Relaxed structures from a DFT study of the etch step (*N)2SiF2 + HF(g) + iPrOH(g) → (*N)SiF3 + *NH + CH3(CH(CH3)(OH))(g) (HF breaking the Si-N back bond, with iPrOH as the proton's relay; once the site has reacted with 1 HF; the site also has a dative bond to *NH2) on β-Si3N4(0001) with 6.0 NH2 and 6.0 NH per nm²

They can include metastable forms, forms that only their symmetry keeps from distorting, and reference structures, such as a clean host or a free molecule. Many lattices were held, and may come from another functional. Learned potentials proposed many of the starting structures, and made any amorphous part.

A slab (3 C, 3 F, 53 H, 68 N, 1 O and 45 Si atoms), relaxed in r2SCAN+rVV10 with the first 60 atoms held:
173
Lattice="13.1581 0 0 -6.5791 11.3953 0 0 0 27.5" pbc="T T F"
H 10.907 0.976 6
H 6.859 1.361 6
H 1.971 1.461 6
H 4.328 4.775 6
H 0.28 5.159 6
H 8.55 5.26 6
H -2.251 8.573 6
H 6.859 8.958 6
H 1.971 9.058 6
H 4.546 1.866 6.36
H -0.657 2.727 6.36
H 9.269 3.005 6.359
H -2.033 5.664 6.36
H 5.922 6.525 6.36
H 2.689 6.803 6.359
H 4.546 9.463 6.36
H -0.657 10.323 6.36
H -3.89 10.602 6.359
N 8.772 0 7.197
Si 10.487 0.212 7.197
Si 7.731 1.379 7.197
Si 1.52 2.207 7.197
N -0.203 2.392 7.197
N 4.609 2.426 7.197
N 8.752 2.779 7.197
N 2.193 3.798 7.197
Si 3.908 4.011 7.197
Si 1.152 5.177 7.197
Si 8.099 6.006 7.197
N -1.97 6.225 7.197
N 6.376 6.191 7.197
N 2.173 6.577 7.197
N -4.386 7.597 7.197
Si -2.672 7.809 7.197
Si 7.731 8.975 7.197
Si 1.52 9.804 7.197
N -0.203 9.989 7.197
N 4.609 10.023 7.197
N -4.406 10.375 7.197
N 4.386 0 8.649
N 10.985 1.02 8.649
N 1.97 1.372 8.649
N 6.783 1.406 8.649
Si 5.059 1.591 8.649
Si -1.152 2.42 8.649
Si 9.251 3.586 8.649
N -2.193 3.799 8.649
N 4.406 4.818 8.649
N 0.203 5.205 8.649
N 8.549 5.171 8.649
Si -1.52 5.389 8.649
Si 5.427 6.218 8.649
Si 2.672 7.384 8.649
N 4.386 7.597 8.649
N -2.173 8.617 8.649
N 1.97 8.969 8.649
N 6.782 9.003 8.649
Si 5.059 9.188 8.649
Si -1.152 10.017 8.649
Si -3.908 11.183 8.649
N 8.759 0.016 10.113
Si 10.476 0.212 10.099
Si 7.732 1.41 10.105
N -0.224 2.393 10.112
N 4.607 2.418 10.087
N 8.758 2.811 10.104
Si 3.901 4.004 10.108
Si 1.159 5.185 10.12
Si 8.085 5.995 10.099
N -1.949 6.214 10.101
N 6.363 6.182 10.088
N 2.176 6.594 10.097
N 8.778 7.575 10.118
Si -2.667 7.795 10.095
Si 7.735 8.946 10.089
Si 1.509 9.821 10.089
N -0.213 9.987 10.084
N 4.622 10.03 10.092
N -4.348 10.308 10.059
Si 1.516 2.173 10.152
N 2.183 3.785 10.164
Si -3.824 11.17 11.444
N 1.953 1.263 11.533
Si -1.205 2.402 11.53
Si 5.416 6.227 11.547
Si 2.666 7.442 11.538
N -2.189 8.631 11.542
N 6.785 8.938 11.531
N 1.95 9.008 11.542
Si -1.135 10 11.546
N 10.876 1.068 11.552
N 6.782 1.458 11.554
Si 5.062 1.617 11.557
Si 9.246 3.614 11.573
N 4.394 4.831 11.552
N 0.23 5.241 11.595
N 8.553 5.194 11.559
Si -1.49 5.408 11.576
N 4.383 7.612 11.626
Si 5.066 9.199 11.556
N -2.147 11.393 11.637
N -2.179 3.814 11.691
F 6.491 11.39 12.19
H 0.696 3.072 12.736
N -0.03 2.357 12.908
N 4.516 2.48 12.923
N 6.437 6.231 12.914
N -2.017 6.295 12.939
N -0.166 9.992 12.943
N 4.476 10.037 12.927
N -4.507 10.487 12.947
Si 10.425 0.233 13.009
Si 7.69 1.394 13.024
N 8.722 2.762 12.963
Si 3.918 4.08 13.035
Si 8.128 6.057 13.001
N 2.15 6.663 12.955
Si -2.675 7.866 13.014
Si 7.678 8.973 12.998
Si 1.528 9.818 13.019
Si 1.047 0.8 13.062
Si 1.125 5.321 13.1
N -4.379 7.665 13.149
N 8.724 0.027 13.168
N 2.217 4.02 13.325
H 3.973 1.858 13.515
H 9.486 2.724 13.637
H -2.426 5.667 13.633
H 2.915 6.609 13.627
H 6.063 6.85 13.633
H 4.012 9.402 13.578
H -0.505 10.688 13.61
H -3.764 10.427 13.651
H -0.509 2.648 13.763
F 2.241 1.415 14.098
H 2.025 3.394 14.097
N 10.869 1.166 14.404
N 6.664 1.304 14.407
N 4.458 4.941 14.435
N 8.699 5.256 14.425
N -2.287 8.8 14.414
N 6.688 8.882 14.396
F 0.295 0.345 14.514
H 5.946 2.009 14.511
N 0.123 5.207 14.474
N 2.092 9.036 14.453
H 6.038 9.649 14.522
H 8.381 4.306 14.566
H 5.446 5.029 14.62
H -1.315 9.007 14.596
H -0.623 5.852 14.667
H 1.763 8.104 14.66
H 11.788 0.972 14.788
H 10.18 1.089 15.141
H 7.216 8.732 15.247
H 7.112 1.079 15.285
H 0.453 4.68 15.272
H 3.934 4.732 15.276
H 8.621 5.8 15.274
H -2.766 8.504 15.255
H 2.095 9.626 15.275
H 1.396 2.011 15.705
O 1.195 2.829 16.188
H -0.028 0.612 17.088
H 11.999 1.971 17.204
C 0.894 2.516 17.549
C -0.258 1.528 17.639
H -0.311 4.28 17.787
H 1.787 2.07 18.018
H 1.414 4.529 18.123
C 0.582 3.83 18.234
H -0.465 1.265 18.68
H 0.394 3.678 19.299

A slab (3 C, 3 F, 53 H, 68 N, 1 O and 45 Si atoms), relaxed in r2SCAN+rVV10 with the first 60 atoms held:
173
Lattice="13.1581 0 0 -6.5791 11.3953 0 0 0 27.5" pbc="T T F"
H 10.907 0.976 6
H 6.859 1.361 6
H 1.971 1.461 6
H 4.328 4.775 6
H 0.28 5.159 6
H 8.55 5.26 6
H -2.251 8.573 6
H 6.859 8.958 6
H 1.971 9.058 6
H 4.546 1.866 6.36
H -0.657 2.727 6.36
H 9.269 3.005 6.359
H -2.033 5.664 6.36
H 5.922 6.525 6.36
H 2.689 6.803 6.359
H 4.546 9.463 6.36
H -0.657 10.323 6.36
H -3.89 10.602 6.359
N 8.772 0 7.197
Si 10.487 0.212 7.197
Si 7.731 1.379 7.197
Si 1.52 2.207 7.197
N -0.203 2.392 7.197
N 4.609 2.426 7.197
N 8.752 2.779 7.197
N 2.193 3.798 7.197
Si 3.908 4.011 7.197
Si 1.152 5.177 7.197
Si 8.099 6.006 7.197
N -1.97 6.225 7.197
N 6.376 6.191 7.197
N 2.173 6.577 7.197
N -4.386 7.597 7.197
Si -2.672 7.809 7.197
Si 7.731 8.975 7.197
Si 1.52 9.804 7.197
N -0.203 9.989 7.197
N 4.609 10.023 7.197
N -4.406 10.375 7.197
N 4.386 0 8.649
N 10.985 1.02 8.649
N 1.97 1.372 8.649
N 6.783 1.406 8.649
Si 5.059 1.591 8.649
Si -1.152 2.42 8.649
Si 9.251 3.586 8.649
N -2.193 3.799 8.649
N 4.406 4.818 8.649
N 0.203 5.205 8.649
N 8.549 5.171 8.649
Si -1.52 5.389 8.649
Si 5.427 6.218 8.649
Si 2.672 7.384 8.649
N 4.386 7.597 8.649
N -2.173 8.617 8.649
N 1.97 8.969 8.649
N 6.782 9.003 8.649
Si 5.059 9.188 8.649
Si -1.152 10.017 8.649
Si -3.908 11.183 8.649
Si 10.491 0.19 10.093
Si 7.742 1.374 10.094
Si 1.518 2.198 10.135
N -0.214 2.399 10.087
N 4.624 2.418 10.094
N 8.765 2.781 10.096
N 2.197 3.791 10.116
Si 3.911 4.001 10.096
Si 1.167 5.177 10.094
Si 8.087 6.014 10.098
N -1.952 6.219 10.094
N 6.362 6.191 10.092
N 2.174 6.589 10.094
N -4.383 7.6 10.119
Si -2.665 7.804 10.105
Si 7.739 8.99 10.102
Si 1.497 9.799 10.102
N -0.226 9.99 10.1
N 4.623 10.009 10.098
N -4.405 10.401 10.105
N 2.198 11.384 10.117
N 6.807 1.376 11.542
Si -1.196 2.414 11.489
Si 9.241 3.607 11.546
N 4.39 4.827 11.536
N 8.54 5.18 11.549
Si -1.49 5.394 11.547
Si 5.413 6.21 11.549
N 6.787 8.977 11.545
N 10.987 1.001 11.551
N 1.915 1.396 11.617
Si 5.094 1.597 11.55
N -2.193 3.807 11.635
N 0.225 5.167 11.55
Si 2.66 7.396 11.558
N -2.18 8.606 11.56
N 1.943 8.967 11.555
Si 5.077 9.178 11.559
Si -1.181 10.015 11.563
Si -3.935 11.224 11.576
N 4.375 0.019 11.663
N 4.379 7.598 11.654
N 4.711 2.537 12.924
N 8.74 2.725 12.919
N 6.413 6.183 12.937
N -1.992 6.264 12.922
N 2.153 6.525 12.941
N -0.17 10.008 12.946
N 4.583 10.052 12.944
N -4.471 10.308 12.919
Si 10.458 0.205 13.007
Si 7.724 1.358 13.012
N -0.204 2.395 12.958
Si 3.921 4.044 13.005
Si 1.169 5.139 13.01
Si 8.11 6.003 13.011
Si -2.687 7.822 13.033
Si 7.702 8.931 13.019
Si 1.526 9.794 13.019
N 2.22 3.776 13.15
N 2.182 11.386 13.142
Si 1.616 2.169 13.233
N 8.77 7.582 13.151
H -0.399 3.273 13.48
H -0.725 1.721 13.607
H 2.903 6.497 13.635
H 6.076 6.862 13.623
H 4.196 9.415 13.642
H -0.507 10.677 13.637
H 4.444 1.912 13.675
H -2.278 5.635 13.666
H 9.085 3.151 13.771
H -3.978 10.584 13.755
F 2.724 1.184 13.977
N 11.119 1.002 14.398
N 4.292 4.947 14.428
N 0.136 4.995 14.382
N 6.742 8.81 14.442
N 2.106 8.991 14.426
N 6.78 1.308 14.459
N 8.622 5.164 14.452
N -2.192 8.499 14.532
H 5.254 5.177 14.631
H -0.459 5.768 14.642
H 1.792 8.054 14.628
H -1.253 8.876 14.572
H 6.196 2.099 14.69
H 6.126 9.551 14.747
H 10.6 1.774 14.798
H 7.975 4.478 14.822
F 1.02 2.256 14.923
H -2.834 9.092 15.037
H 11.413 0.375 15.149
H 0.53 4.515 15.181
H 8.891 5.8 15.194
H 7.221 8.406 15.236
H 7.273 0.959 15.271
H 3.779 4.675 15.256
H 2.193 9.553 15.261
H -4.37 10.581 15.735
H 1.111 1.167 16.115
H 3.535 1.231 16.28
F 5.53 10.7 16.518
C -4.385 11.008 16.749
H 6.395 11.189 16.672
O 1.048 0.487 16.832
H -2.239 11.161 16.861
C 3.461 0.405 16.99
H 7.627 9.368 17.565
H -3.769 9.179 17.697
C -4.593 9.896 17.754
H 3.468 0.806 18.008
H -4.627 10.304 18.768

A slab (3 C, 3 F, 53 H, 68 N, 1 O and 45 Si atoms), relaxed in r2SCAN+rVV10 with the first 60 atoms held:
173
Lattice="13.1581 0 0 -6.5791 11.3953 0 0 0 27.5" pbc="T T F"
H 10.907 0.976 6
H 6.859 1.361 6
H 1.971 1.461 6
H 4.328 4.775 6
H 0.28 5.159 6
H 8.55 5.26 6
H -2.251 8.573 6
H 6.859 8.958 6
H 1.971 9.058 6
H 4.546 1.866 6.36
H -0.657 2.727 6.36
H 9.269 3.005 6.359
H -2.033 5.664 6.36
H 5.922 6.525 6.36
H 2.689 6.803 6.359
H 4.546 9.463 6.36
H -0.657 10.323 6.36
H -3.89 10.602 6.359
N 8.772 0 7.197
Si 10.487 0.212 7.197
Si 7.731 1.379 7.197
Si 1.52 2.207 7.197
N -0.203 2.392 7.197
N 4.609 2.426 7.197
N 8.752 2.779 7.197
N 2.193 3.798 7.197
Si 3.908 4.011 7.197
Si 1.152 5.177 7.197
Si 8.099 6.006 7.197
N -1.97 6.225 7.197
N 6.376 6.191 7.197
N 2.173 6.577 7.197
N -4.386 7.597 7.197
Si -2.672 7.809 7.197
Si 7.731 8.975 7.197
Si 1.52 9.804 7.197
N -0.203 9.989 7.197
N 4.609 10.023 7.197
N -4.406 10.375 7.197
N 4.386 0 8.649
N 10.985 1.02 8.649
N 1.97 1.372 8.649
N 6.783 1.406 8.649
Si 5.059 1.591 8.649
Si -1.152 2.42 8.649
Si 9.251 3.586 8.649
N -2.193 3.799 8.649
N 4.406 4.818 8.649
N 0.203 5.205 8.649
N 8.549 5.171 8.649
Si -1.52 5.389 8.649
Si 5.427 6.218 8.649
Si 2.672 7.384 8.649
N 4.386 7.597 8.649
N -2.173 8.617 8.649
N 1.97 8.969 8.649
N 6.782 9.003 8.649
Si 5.059 9.188 8.649
Si -1.152 10.017 8.649
Si -3.908 11.183 8.649
Si 10.493 0.191 10.095
Si 7.745 1.373 10.093
Si 1.516 2.197 10.133
N -0.215 2.4 10.085
N 4.626 2.42 10.094
N 8.767 2.781 10.095
N 2.196 3.79 10.119
Si 3.911 4.002 10.097
Si 1.166 5.176 10.094
Si 8.086 6.014 10.097
N -1.949 6.221 10.094
N 6.362 6.19 10.092
N 2.172 6.588 10.093
N -4.383 7.599 10.116
Si -2.665 7.806 10.105
Si 7.74 8.989 10.1
Si 1.498 9.798 10.102
N -0.225 9.991 10.099
N 4.622 10.009 10.096
N -4.402 10.399 10.109
N 2.201 11.384 10.117
N 6.814 1.372 11.541
Si 5.101 1.601 11.55
Si -1.197 2.419 11.488
Si 9.24 3.609 11.544
N 4.382 4.832 11.534
N 8.539 5.181 11.547
Si -1.491 5.398 11.549
Si 5.412 6.211 11.549
N 6.785 8.973 11.541
N 10.992 1.001 11.555
N 1.915 1.39 11.61
N -2.195 3.811 11.634
N 0.225 5.165 11.553
Si 2.659 7.394 11.557
N -2.181 8.611 11.559
N 1.942 8.965 11.555
Si 5.077 9.175 11.555
Si -1.18 10.018 11.563
Si -3.931 11.219 11.585
N 4.379 0.024 11.663
N 4.377 7.597 11.652
N -0.198 2.41 12.946
N 4.748 2.558 12.92
N 8.744 2.726 12.919
N 6.412 6.183 12.936
N -1.989 6.271 12.926
N 2.155 6.52 12.941
N -0.168 10.01 12.946
N 4.578 10.044 12.942
N -4.486 10.319 12.933
Si 10.465 0.202 13.013
Si 7.729 1.358 13.011
Si 3.928 4.047 13.007
Si 1.174 5.131 13.01
Si 8.109 6.006 13.008
Si -2.69 7.83 13.034
Si 7.697 8.932 13.016
Si 1.527 9.796 13.017
N 8.767 7.585 13.143
N 2.187 11.387 13.145
Si 1.632 2.152 13.221
N 2.225 3.768 13.167
H -0.389 3.285 13.473
H -0.71 1.734 13.591
H 2.908 6.492 13.631
H 6.085 6.871 13.619
H 4.171 9.406 13.627
H -0.509 10.678 13.637
H 4.501 1.936 13.68
H -2.301 5.64 13.66
H 9.11 3.136 13.769
H -4.067 10.627 13.801
F 2.811 1.205 13.927
N 11.132 0.985 14.408
N 0.138 4.985 14.383
N 4.295 4.954 14.43
N 8.629 5.17 14.448
N 6.714 8.792 14.424
N 2.107 8.987 14.423
N 6.79 1.308 14.463
N -2.212 8.515 14.534
H 5.253 5.199 14.63
H -0.474 5.751 14.626
H 1.787 8.049 14.615
H -1.274 8.891 14.585
H 6.223 2.107 14.706
H 6.079 9.538 14.667
H 10.624 1.745 14.84
H 7.992 4.469 14.806
F 1.03 2.092 14.881
H -2.864 9.122 15.01
H 11.517 0.381 15.133
H 0.546 4.541 15.194
H 8.868 5.812 15.195
H 7.234 8.514 15.247
H 7.285 0.945 15.267
H 3.78 4.692 15.259
H 2.171 9.546 15.263
H 1.555 0.693 15.659
O -4.936 11.278 16.215
H 3.773 1.573 16.319
H -2.29 11.278 16.273
H 6.813 10.957 16.473
F 5.843 10.778 16.577
C 3.834 0.65 16.905
C 2.45 0.23 17.365
H 1.654 2.214 17.595
H 4.485 0.824 17.766
H -4.063 10.696 17.941
C 1.758 1.3 18.189
H 0.762 0.972 18.494
H 2.341 1.534 19.084

A slab (3 C, 3 F, 53 H, 68 N, 1 O and 45 Si atoms), relaxed in r2SCAN+rVV10 with the first 60 atoms held:
173
Lattice="13.1581 0 0 -6.5791 11.3953 0 0 0 27.5" pbc="T T F"
H 10.907 0.976 6
H 6.859 1.361 6
H 1.971 1.461 6
H 4.328 4.775 6
H 0.28 5.159 6
H 8.55 5.26 6
H -2.251 8.573 6
H 6.859 8.958 6
H 1.971 9.058 6
H 4.546 1.866 6.36
H -0.657 2.727 6.36
H 9.269 3.005 6.359
H -2.033 5.664 6.36
H 5.922 6.525 6.36
H 2.689 6.803 6.359
H 4.546 9.463 6.36
H -0.657 10.323 6.36
H -3.89 10.602 6.359
N 8.772 0 7.197
Si 10.487 0.212 7.197
Si 7.731 1.379 7.197
Si 1.52 2.207 7.197
N -0.203 2.392 7.197
N 4.609 2.426 7.197
N 8.752 2.779 7.197
N 2.193 3.798 7.197
Si 3.908 4.011 7.197
Si 1.152 5.177 7.197
Si 8.099 6.006 7.197
N -1.97 6.225 7.197
N 6.376 6.191 7.197
N 2.173 6.577 7.197
N -4.386 7.597 7.197
Si -2.672 7.809 7.197
Si 7.731 8.975 7.197
Si 1.52 9.804 7.197
N -0.203 9.989 7.197
N 4.609 10.023 7.197
N -4.406 10.375 7.197
N 4.386 0 8.649
N 10.985 1.02 8.649
N 1.97 1.372 8.649
N 6.783 1.406 8.649
Si 5.059 1.591 8.649
Si -1.152 2.42 8.649
Si 9.251 3.586 8.649
N -2.193 3.799 8.649
N 4.406 4.818 8.649
N 0.203 5.205 8.649
N 8.549 5.171 8.649
Si -1.52 5.389 8.649
Si 5.427 6.218 8.649
Si 2.672 7.384 8.649
N 4.386 7.597 8.649
N -2.173 8.617 8.649
N 1.97 8.969 8.649
N 6.782 9.003 8.649
Si 5.059 9.188 8.649
Si -1.152 10.017 8.649
Si -3.908 11.183 8.649
Si 10.493 0.19 10.094
Si 7.744 1.374 10.093
Si 1.517 2.197 10.133
N -0.215 2.4 10.086
N 4.626 2.42 10.094
N 8.766 2.781 10.095
N 2.196 3.79 10.119
Si 3.911 4.002 10.097
Si 1.166 5.176 10.094
Si 8.086 6.014 10.097
N -1.95 6.22 10.094
N 6.362 6.19 10.092
N 2.172 6.589 10.093
N -4.383 7.6 10.117
Si -2.665 7.806 10.105
Si 7.74 8.99 10.101
Si 1.498 9.798 10.102
N -0.226 9.991 10.099
N 4.622 10.009 10.096
N -4.403 10.399 10.109
N 2.2 11.384 10.118
N 6.812 1.374 11.541
Si 5.099 1.601 11.55
Si -1.197 2.418 11.488
Si 9.24 3.609 11.545
N 4.383 4.832 11.534
N 8.539 5.181 11.548
Si -1.492 5.397 11.549
Si 5.412 6.211 11.549
N 6.785 8.974 11.542
N 10.991 1.001 11.554
N 1.917 1.392 11.611
N -2.195 3.81 11.635
N 0.225 5.165 11.553
Si 2.659 7.395 11.557
N -2.182 8.611 11.559
N 1.942 8.966 11.554
Si 5.076 9.176 11.555
Si -1.18 10.018 11.562
Si -3.932 11.22 11.584
N 4.378 0.023 11.662
N 4.377 7.597 11.651
N -0.199 2.405 12.948
N 4.74 2.555 12.921
N 8.743 2.726 12.919
N 6.412 6.183 12.937
N -1.991 6.27 12.925
N 2.155 6.521 12.941
N -0.168 10.01 12.945
N 4.575 10.044 12.942
N -4.485 10.319 12.933
Si 10.463 0.202 13.012
Si 7.727 1.358 13.011
Si 3.926 4.047 13.006
Si 1.172 5.134 13.009
Si 8.108 6.006 13.009
Si -2.69 7.829 13.034
Si 7.697 8.932 13.017
Si 1.526 9.796 13.017
N 8.767 7.585 13.145
N 2.186 11.387 13.145
Si 1.63 2.157 13.222
N 2.223 3.77 13.162
H -0.391 3.28 13.476
H -0.709 1.727 13.592
H 2.909 6.491 13.63
H 6.084 6.87 13.621
H 4.165 9.405 13.625
H -0.51 10.675 13.638
H 4.487 1.931 13.678
H -2.301 5.64 13.66
H 9.111 3.134 13.769
H -4.063 10.626 13.798
F 2.795 1.202 13.938
N 11.133 0.984 14.406
N 0.138 4.987 14.383
N 4.292 4.955 14.429
N 8.628 5.168 14.448
N 6.714 8.798 14.425
N 2.107 8.987 14.422
N 6.787 1.308 14.462
N -2.207 8.514 14.533
H 5.25 5.196 14.633
H -0.472 5.755 14.627
H 1.788 8.048 14.613
H -1.269 8.888 14.582
H 6.214 2.106 14.699
H 6.067 9.539 14.655
H 10.627 1.75 14.831
H 7.992 4.463 14.8
F 1.028 2.127 14.89
H -2.857 9.117 15.017
H 11.492 0.374 15.138
H 0.546 4.541 15.193
H 8.861 5.808 15.198
H 7.285 0.955 15.269
H 3.773 4.694 15.256
H 7.23 8.535 15.255
H 2.168 9.545 15.263
H 1.468 0.729 15.686
O -5.032 11.333 16.271
H 3.617 1.676 16.409
H 4.185 0.003 16.496
H 6.73 10.972 16.491
F 5.763 10.76 16.579
C 3.67 0.791 17.051
C 2.274 0.352 17.451
H 1.413 2.322 17.552
H 4.261 1.038 17.937
H -4.249 10.845 18.068
C 1.51 1.437 18.188
H 0.508 1.093 18.455
H 2.036 1.724 19.102

A slab (3 C, 3 F, 53 H, 68 N, 1 O and 45 Si atoms), relaxed in r2SCAN+rVV10 with the first 60 atoms held:
173
Lattice="13.1581 0 0 -6.5791 11.3953 0 0 0 27.5" pbc="T T F"
H 10.907 0.976 6
H 6.859 1.361 6
H 1.971 1.461 6
H 4.328 4.775 6
H 0.28 5.159 6
H 8.55 5.26 6
H -2.251 8.573 6
H 6.859 8.958 6
H 1.971 9.058 6
H 4.546 1.866 6.36
H -0.657 2.727 6.36
H 9.269 3.005 6.359
H -2.033 5.664 6.36
H 5.922 6.525 6.36
H 2.689 6.803 6.359
H 4.546 9.463 6.36
H -0.657 10.323 6.36
H -3.89 10.602 6.359
N 8.772 0 7.197
Si 10.487 0.212 7.197
Si 7.731 1.379 7.197
Si 1.52 2.207 7.197
N -0.203 2.392 7.197
N 4.609 2.426 7.197
N 8.752 2.779 7.197
N 2.193 3.798 7.197
Si 3.908 4.011 7.197
Si 1.152 5.177 7.197
Si 8.099 6.006 7.197
N -1.97 6.225 7.197
N 6.376 6.191 7.197
N 2.173 6.577 7.197
N -4.386 7.597 7.197
Si -2.672 7.809 7.197
Si 7.731 8.975 7.197
Si 1.52 9.804 7.197
N -0.203 9.989 7.197
N 4.609 10.023 7.197
N -4.406 10.375 7.197
N 4.386 0 8.649
N 10.985 1.02 8.649
N 1.97 1.372 8.649
N 6.783 1.406 8.649
Si 5.059 1.591 8.649
Si -1.152 2.42 8.649
Si 9.251 3.586 8.649
N -2.193 3.799 8.649
N 4.406 4.818 8.649
N 0.203 5.205 8.649
N 8.549 5.171 8.649
Si -1.52 5.389 8.649
Si 5.427 6.218 8.649
Si 2.672 7.384 8.649
N 4.386 7.597 8.649
N -2.173 8.617 8.649
N 1.97 8.969 8.649
N 6.782 9.003 8.649
Si 5.059 9.188 8.649
Si -1.152 10.017 8.649
Si -3.908 11.183 8.649
Si 10.504 0.193 10.1
Si 7.751 1.37 10.091
Si 1.511 2.191 10.136
N -0.218 2.404 10.091
N 4.625 2.426 10.09
N 8.76 2.784 10.093
N 2.188 3.783 10.135
Si 3.904 4.005 10.099
Si 1.159 5.176 10.099
Si 8.077 6.014 10.099
N -1.95 6.23 10.087
N 6.351 6.183 10.099
N 2.171 6.586 10.091
N -4.386 7.598 10.115
Si -2.668 7.81 10.103
Si 7.74 8.986 10.1
Si 1.505 9.797 10.102
N -0.218 9.989 10.095
N 4.631 10.01 10.099
N -4.387 10.385 10.104
N 2.211 11.382 10.119
N 6.825 1.365 11.537
Si 5.119 1.615 11.541
Si -1.22 2.455 11.484
Si 9.216 3.62 11.543
N 4.337 4.837 11.544
Si -1.505 5.412 11.543
N 4.4 0.035 11.645
N 11.007 1.011 11.561
N 1.907 1.348 11.611
N 10.933 3.835 11.605
N 0.214 5.176 11.557
N 8.518 5.189 11.553
Si 5.397 6.199 11.558
Si 2.665 7.386 11.555
N -2.181 8.617 11.554
N 1.947 8.96 11.554
N 6.798 8.991 11.551
Si 5.087 9.177 11.558
Si -1.168 10.02 11.558
Si -3.895 11.193 11.57
N 4.38 7.601 11.652
N 4.79 2.591 12.894
N 8.732 2.736 12.92
N 6.399 6.185 12.943
N -2.005 6.272 12.925
N 2.177 6.489 12.931
N -0.158 10.015 12.94
N 4.59 10.055 12.941
N -4.389 10.301 12.938
Si 10.47 0.21 13.016
Si 7.729 1.361 13.015
N -0.245 2.566 12.95
Si 3.882 4.023 13.019
Si 1.17 5.119 13.011
Si 8.094 6.013 13.019
Si -2.694 7.838 13.033
Si 7.724 8.957 13.021
Si 1.536 9.799 13.011
N 8.763 7.593 13.142
N 2.196 11.39 13.144
Si 1.566 2.036 13.189
N 2.159 3.701 13.22
H -0.398 3.489 13.391
H -0.8 1.977 13.607
H -2.355 5.638 13.64
H 2.937 6.446 13.615
H 4.174 9.419 13.624
H -0.514 10.665 13.64
H 4.705 1.983 13.697
H 6.039 6.826 13.65
H 9.148 3.11 13.764
H -4.2 10.788 13.805
F 2.91 1.455 14.114
F 0.789 0.98 14.268
N 11.054 1.018 14.435
N 4.246 4.953 14.427
N 0.131 5.058 14.395
N 6.748 8.89 14.438
N 2.114 8.974 14.411
N 6.799 1.293 14.468
N 8.623 5.186 14.455
N -2.175 8.498 14.534
H -1.196 8.762 14.549
H 5.224 5.092 14.645
H -0.494 5.836 14.562
H 1.812 8.021 14.562
H 6.104 9.648 14.609
H 7.994 4.483 14.829
H 11.808 0.584 14.949
H 6.397 2.14 14.851
H -2.72 9.269 14.899
H 10.396 1.462 15.059
H 7.276 0.801 15.214
H 0.583 4.748 15.246
H 8.87 5.832 15.196
H 3.749 4.641 15.253
H 7.24 8.617 15.278
H 2.112 9.508 15.269
H 3.224 2.221 15.597
O 3.482 2.696 16.417
H 1.089 1.511 16.522
H 4.957 3.03 16.485
F 5.905 3.261 16.53
C 1.406 2.002 17.445
H 1.024 3.028 17.446
H 3.297 0.982 17.564
C 2.918 2.015 17.561
H 0.964 1.471 18.291
C 3.413 2.744 18.789
H 4.505 2.755 18.824
H 3.057 3.778 18.779
H 3.041 2.258 19.693
